Relaxed structures: P6/mmm NbAu2(11-20) on Pm-3m BaSnO3(100)

3 cells of NbAu2(11-20) on 4 of BaSnO3(100), with [0001] along [010]; the film is strained by +2.4% and +0.6% in the plane and −1.2% along its normal. The learned potential PET-MAD placed the film on the substrate, for up to three pairs of terminations. DFT then relaxed up to 6 Å on each side of the interface, with the rest of the substrate held and the rest of the film rigid, and the same atoms of each slab alone.

The interface (30 Au, 20 Ba, 15 Nb, 60 O and 20 Sn atoms), relaxed in r2SCAN+rVV10:
145
Lattice="8.2465 0 0 0 8.2465 0 0 0 44.8" pbc="T T F"
O 2.059 2.06 7.194
O 6.182 2.06 7.194
O 2.059 6.183 7.194
O 6.182 6.183 7.194
Ba 0.001 4.122 7.318
Ba 4.125 4.122 7.318
Ba 0.001 8.245 7.318
Ba 4.125 8.245 7.318
Sn 2.061 2.059 9.233
Sn 6.184 2.059 9.233
Sn 2.061 6.183 9.233
Sn 6.184 6.183 9.233
O 0 2.06 9.254
O 4.123 2.06 9.254
O 2.062 4.122 9.254
O 6.185 4.122 9.254
O 0 6.183 9.254
O 4.123 6.183 9.254
O 2.062 8.245 9.254
O 6.185 8.245 9.254
O 2.061 2.062 11.303
O 6.184 2.062 11.303
Ba 4.121 4.12 11.332
Ba 8.244 4.12 11.332
O 2.061 6.185 11.303
O 6.184 6.185 11.303
Ba 4.121 8.244 11.332
Ba 8.244 8.244 11.332
O 2.062 0 13.367
O 6.185 0 13.367
O 0 2.062 13.367
Sn 2.062 2.062 13.367
O 4.123 2.062 13.367
Sn 6.185 2.062 13.367
O 2.062 4.123 13.367
O 6.185 4.123 13.367
O 0 6.185 13.367
Sn 2.062 6.185 13.367
O 4.123 6.185 13.367
Sn 6.185 6.185 13.367
Ba 0 0 15.428
Ba 4.123 0 15.428
O 2.062 2.062 15.428
O 6.185 2.062 15.428
Ba 0 4.123 15.428
Ba 4.123 4.123 15.428
O 2.062 6.185 15.428
O 6.185 6.185 15.428
O 2.062 0 17.49
O 6.185 0 17.49
O 0 2.062 17.49
Sn 2.062 2.062 17.49
O 4.123 2.062 17.49
Sn 6.185 2.062 17.49
O 2.062 4.123 17.49
O 6.185 4.123 17.49
O 0 6.185 17.49
Sn 2.062 6.185 17.49
O 4.123 6.185 17.49
Sn 6.185 6.185 17.49
Ba 0 0 19.552
Ba 4.123 0 19.552
O 2.062 2.062 19.552
O 6.185 2.062 19.552
Ba 0 4.123 19.552
Ba 4.123 4.123 19.552
O 2.062 6.185 19.552
O 6.185 6.185 19.552
O 2.066 4.124 21.536
O 6.181 4.124 21.537
O 2.082 0.001 21.636
O 6.166 0.001 21.636
O 0 2.029 21.553
Sn 2.062 2.071 21.625
O 4.124 2.063 21.621
Sn 6.185 2.071 21.625
O 0.001 6.22 21.552
Sn 2.062 6.178 21.625
O 4.124 6.186 21.621
Sn 6.185 6.178 21.625
Ba 4.125 0.001 23.548
Ba 0 4.126 23.451
Ba 0 0 23.556
Ba 4.124 4.126 23.616
O 1.95 2.245 23.715
O 6.299 2.244 23.716
O 1.95 6.005 23.715
O 6.298 6.006 23.715
O 1.966 0.002 25.218
O 6.283 0.001 25.221
O 4.124 2.099 25.29
O 4.124 6.153 25.289
O 0.002 2.641 25.745
O 0.003 5.615 25.749
Sn 2.209 1.894 25.831
Sn 6.038 1.895 25.833
Sn 2.209 6.356 25.832
Sn 6.038 6.356 25.835
O 2.087 4.131 26.41
O 6.165 4.13 26.407
Nb 0.003 4.125 26.889
Au 1.379 1.429 28.344
Au 4.132 1.412 28.348
Au 6.884 1.429 28.344
Au 1.38 6.844 28.344
Au 6.884 6.845 28.344
Au 4.133 6.859 28.346
Nb 2.794 4.138 28.392
Nb 5.466 4.138 28.393
Nb 0.009 0.013 30.611
Nb 2.75 0.015 30.572
Nb 5.514 0.016 30.572
Au 1.382 2.798 30.653
Au 4.132 2.787 30.662
Au 6.883 2.798 30.652
Au 1.382 5.478 30.654
Au 4.132 5.49 30.663
Au 6.882 5.478 30.654
Au 1.384 1.374 32.915
Au 4.133 1.374 32.915
Au 6.882 1.374 32.915
Nb 0.009 4.139 32.916
Nb 2.758 4.139 32.916
Nb 5.507 4.139 32.916
Au 1.383 6.905 32.915
Au 4.132 6.905 32.915
Au 6.88 6.905 32.915
Au 1.38 2.769 35.174
Au 4.129 2.769 35.174
Au 6.878 2.769 35.174
Au 1.386 5.51 35.175
Au 4.135 5.51 35.175
Au 6.884 5.51 35.175
Nb 0.007 0.017 35.301
Nb 2.756 0.017 35.301
Nb 5.505 0.017 35.301
Nb 0.011 4.142 37.303
Nb 2.76 4.142 37.303
Nb 5.509 4.142 37.303
Au 1.385 1.486 37.6
Au 4.134 1.486 37.6
Au 6.883 1.486 37.6
Au 1.387 6.796 37.601
Au 4.136 6.796 37.601
Au 6.885 6.796 37.601

The strained slab of P6/mmm NbAu2(11-20) alone (30 Au and 15 Nb atoms), relaxed in r2SCAN+rVV10:
45
Lattice="8.2465 0 0 0 8.2465 0 0 0 22.4" pbc="T T F"
Au 1.387 1.478 6.541
Au 4.136 1.482 6.54
Au 6.885 1.473 6.543
Au 1.389 6.832 6.538
Au 4.137 6.835 6.54
Au 6.886 6.826 6.536
Nb 0.013 4.156 6.843
Nb 2.764 4.156 6.843
Nb 5.511 4.156 6.843
Nb 0.013 0.033 8.812
Nb 2.762 0.034 8.813
Nb 5.511 0.033 8.815
Au 1.387 2.783 8.943
Au 4.136 2.783 8.944
Au 6.885 2.784 8.943
Au 1.389 5.53 8.943
Au 4.138 5.531 8.943
Au 6.886 5.531 8.943
Au 1.388 1.391 11.204
Au 4.137 1.391 11.204
Au 6.886 1.391 11.204
Nb 0.013 4.156 11.205
Nb 2.762 4.156 11.205
Nb 5.511 4.156 11.205
Au 1.387 6.922 11.204
Au 4.136 6.922 11.204
Au 6.884 6.922 11.204
Au 1.384 2.787 13.463
Au 4.133 2.787 13.463
Au 6.882 2.787 13.463
Au 1.39 5.527 13.464
Au 4.139 5.527 13.464
Au 6.888 5.527 13.464
Nb 0.011 0.034 13.59
Nb 2.76 0.034 13.59
Nb 5.509 0.034 13.59
Nb 0.015 4.159 15.592
Nb 2.764 4.159 15.592
Nb 5.513 4.159 15.592
Au 1.389 1.503 15.889
Au 4.138 1.503 15.889
Au 6.887 1.503 15.889
Au 1.391 6.813 15.89
Au 4.14 6.813 15.89
Au 6.889 6.813 15.89

The interface (30 Au, 20 Ba, 15 Nb, 60 O and 20 Sn atoms), relaxed in r2SCAN+rVV10:
145
Lattice="8.2465 0 0 0 8.2465 0 0 0 44.8" pbc="T T F"
Sn 2.06 2.06 6.916
O 4.122 2.059 6.898
Sn 6.183 2.06 6.916
O 8.245 2.059 6.898
O 2.064 4.122 6.898
O 6.187 4.122 6.898
Sn 2.06 6.184 6.916
O 4.122 6.182 6.898
Sn 6.183 6.184 6.916
O 8.245 6.182 6.898
O 2.064 8.245 6.898
O 6.187 8.245 6.898
O 2.062 2.061 8.943
O 6.185 2.061 8.943
Ba 4.122 4.12 8.889
Ba 8.245 4.12 8.889
O 2.062 6.184 8.943
O 6.185 6.184 8.943
Ba 4.122 8.243 8.889
Ba 8.245 8.243 8.889
O 0.001 2.061 10.998
Sn 2.062 2.06 11.004
O 4.124 2.061 10.998
Sn 6.186 2.06 11.004
O 2.064 4.122 10.999
O 6.187 4.122 10.999
O 0.001 6.184 10.998
Sn 2.062 6.183 11.004
O 4.124 6.184 10.998
Sn 6.186 6.183 11.004
O 2.064 8.245 10.999
O 6.187 8.245 10.999
Ba 0 0 13.059
Ba 4.123 0 13.059
O 2.062 2.062 13.059
O 6.185 2.062 13.059
Ba 0 4.123 13.059
Ba 4.123 4.123 13.059
O 2.062 6.185 13.059
O 6.185 6.185 13.059
O 2.062 0 15.121
O 6.185 0 15.121
O 0 2.062 15.121
Sn 2.062 2.062 15.121
O 4.123 2.062 15.121
Sn 6.185 2.062 15.121
O 2.062 4.123 15.121
O 6.185 4.123 15.121
O 0 6.185 15.121
Sn 2.062 6.185 15.121
O 4.123 6.185 15.121
Sn 6.185 6.185 15.121
Ba 0 0 17.182
Ba 4.123 0 17.182
O 2.062 2.062 17.182
O 6.185 2.062 17.182
Ba 0 4.123 17.182
Ba 4.123 4.123 17.182
O 2.062 6.185 17.182
O 6.185 6.185 17.182
O 2.062 0 19.244
O 6.185 0 19.244
O 0 2.062 19.244
Sn 2.062 2.062 19.244
O 4.123 2.062 19.244
Sn 6.185 2.062 19.244
O 2.062 4.123 19.244
O 6.185 4.123 19.244
O 0 6.185 19.244
Sn 2.062 6.185 19.244
O 4.123 6.185 19.244
Sn 6.185 6.185 19.244
O 2.1 2.062 21.318
O 6.145 2.062 21.318
Ba 0 4.154 21.292
Ba 4.123 4.161 21.279
O 2.051 6.186 21.31
O 6.195 6.186 21.31
Ba 0 8.217 21.292
Ba 4.123 8.211 21.279
Sn 2.065 2.063 23.345
Sn 6.179 2.063 23.347
O -0.001 6.186 23.302
O 4.123 6.186 23.263
O 2.068 0.041 23.439
O 6.177 0.041 23.439
O 2.069 4.085 23.437
O 6.176 4.085 23.437
Sn 2.068 6.186 23.38
Sn 6.178 6.186 23.38
O 8.245 2.063 23.566
O 4.122 2.062 23.785
O 2.112 6.186 25.372
O 6.132 6.186 25.371
Ba -0.001 4.278 25.461
Ba 4.125 4.307 25.513
Ba -0.001 8.099 25.464
Ba 4.124 8.061 25.515
O 1.606 2.074 26.368
O 6.599 2.074 26.355
Nb 1.488 2.075 28.198
Nb 6.705 2.075 28.186
Au 2.717 4.762 28.62
Au 5.478 4.761 28.623
Au 8.22 4.767 28.639
Au 2.716 7.64 28.623
Au 5.477 7.641 28.625
Au 8.219 7.634 28.641
Nb 4.097 2.077 28.911
Nb 1.384 6.201 30.847
Nb 4.096 6.201 30.902
Nb 6.805 6.201 30.851
Au 2.709 0.726 30.975
Au 5.478 0.726 30.976
Au 8.217 0.747 30.959
Au 2.709 3.434 30.974
Au 5.477 3.433 30.976
Au 8.216 3.412 30.959
Nb 1.346 2.079 33.224
Nb 4.094 2.079 33.224
Nb 6.843 2.079 33.224
Au 2.719 4.844 33.223
Au 5.468 4.844 33.223
Au 8.217 4.844 33.223
Au 2.72 7.561 33.224
Au 5.469 7.561 33.224
Au 8.218 7.561 33.224
Au 2.716 0.709 35.482
Au 5.465 0.709 35.482
Au 8.214 0.709 35.482
Au 2.723 3.45 35.483
Au 5.471 3.45 35.483
Au 8.22 3.45 35.483
Nb 1.344 6.203 35.609
Nb 4.093 6.203 35.609
Nb 6.841 6.203 35.609
Nb 1.348 2.082 37.611
Nb 4.097 2.082 37.611
Nb 6.845 2.082 37.611
Au 2.723 4.736 37.909
Au 5.472 4.736 37.909
Au 8.221 4.736 37.909
Au 2.721 7.672 37.908
Au 5.47 7.672 37.908
Au 8.219 7.672 37.908
